Relaxed surfaces of TeLu2Si2Mg2 (R-3m)

Miller indices refer to the conventional cell with roughly a = 4.3 Å, c = 31.7 Å. A slab's termination, or an adsorbate's site, needn't be the most stable one. Unless it was free, the lattice is the bulk crystal's, which may come from another functional.

A (01-15) slab (8 Lu, 8 Mg, 8 Si and 4 Te atoms), relaxed in r2SCAN+rVV10:
28
Lattice="4.2621 0 0 2.131 12.1659 0 0 0 26.7835" pbc="T T F"
Mg 4.262 3.656 7.721
Si 2.131 2.213 8.103
Lu 4.262 0.414 8.64
Te 4.262 10.24 8.563
Si 4.262 6.173 8.896
Lu 2.131 8 8.978
Mg 2.131 4.701 9.541
Mg 2.131 1.893 10.753
Si 4.262 0.427 11.404
Lu 4.262 10.75 11.717
Lu 4.262 6.086 11.783
Te 2.131 8.433 11.895
Si 2.131 4.282 12.199
Mg 4.262 2.832 12.78
Mg 0 0.002 14.003
Si 4.262 10.718 14.584
Te 4.262 6.566 14.888
Lu 2.131 8.914 15.001
Lu 2.131 4.249 15.067
Si 4.262 2.407 15.379
Mg 2.131 0.941 16.031
Mg 4.262 10.299 17.242
Lu 4.262 7 17.805
Si 2.131 8.826 17.888
Lu 4.262 2.42 18.143
Te 2.131 4.76 18.22
Si 2.131 0.621 18.68
Mg 2.131 11.344 19.063

A (0001) slab (4 Lu, 4 Mg, 4 Si and 2 Te atoms), relaxed in r2SCAN+rVV10:
14
Lattice="4.2621 0 0 0 7.3821 0 0 0 25.736" pbc="T T F"
Te 0 7.131 7.675
Lu 2.131 0.93 9.439
Lu 0 5.083 9.744
Si 0 2.421 10.797
Si 2.131 6.123 11.154
Mg 2.131 3.597 11.831
Mg 0 0.027 12.024
Mg 0 2.434 13.712
Mg 2.131 6.246 13.905
Si 2.131 3.72 14.582
Si 0 0.04 14.939
Lu 0 4.76 15.992
Lu 2.131 1.531 16.297
Te 0 2.712 18.061

A (01-18) slab (8 Lu, 8 Mg, 8 Si and 4 Te atoms), relaxed in r2SCAN+rVV10:
28
Lattice="4.2621 0 0 0 14.3891 0 0 0 24.3329" pbc="T T F"
Si 0 5.401 7.573
Mg 2.131 3.917 7.779
Lu 2.131 7.105 8.05
Te 0 9.326 8.16
Mg 2.131 0.41 8.43
Si 0 13.355 8.536
Lu 2.131 11.492 8.721
Si 2.131 2.63 10.102
Lu 0 4.538 10.25
Mg 0 1.093 10.417
Te 2.131 6.813 10.995
Mg 0 12.498 11.072
Lu 0 9.081 11.372
Si 2.131 10.936 11.431
Si 0 0.168 12.902
Lu 2.131 2.024 12.961
Te 0 4.291 13.338
Mg 2.131 12.995 13.261
Mg 2.131 10.012 13.916
Lu 2.131 6.567 14.083
Si 0 8.474 14.231
Lu 0 14.001 15.612
Si 2.131 12.138 15.797
Mg 0 10.694 15.902
Te 2.131 1.778 16.172
Lu 0 4 16.283
Mg 0 7.188 16.554
Si 2.131 5.703 16.76

A (0 1 -1 11) slab (10 Lu, 10 Mg, 10 Si and 5 Te atoms), relaxed in r2SCAN+rVV10:
35
Lattice="4.2621 0 0 2.131 17.1269 0 0 0 26.6066" pbc="T T F"
Si 4.262 1.261 7.672
Mg 4.262 16.876 7.668
Lu 2.131 2.872 8.367
Te 4.262 5.063 8.808
Lu 2.131 7.108 9.702
Si 4.262 8.983 9.81
Mg 2.131 13.894 9.831
Si 4.262 15.352 9.801
Mg 2.131 10.415 9.948
Lu 4.262 0.042 10.225
Te 2.131 2.17 11.249
Lu 4.262 4.337 11.939
Si 2.131 12.359 11.947
Mg 4.262 10.795 12.008
Mg 4.262 7.748 12.181
Si 2.131 6.153 12.296
Lu 4.262 14.251 12.377
Te 2.131 16.38 13.303
Lu 2.131 1.382 14.229
Si 4.262 9.481 14.311
Mg 2.131 7.886 14.426
Mg 2.131 4.839 14.598
Si 4.262 3.275 14.659
Lu 2.131 11.297 14.668
Te 4.262 13.464 15.358
Lu 2.131 15.592 16.381
Mg 4.262 5.219 16.659
Si 2.131 0.282 16.806
Mg 4.262 1.739 16.776
Si 2.131 6.65 16.797
Lu 4.262 8.525 16.904
Te 2.131 10.57 17.799
Lu 4.262 12.762 18.239
Si 2.131 14.373 18.935
Mg 4.262 15.884 18.939
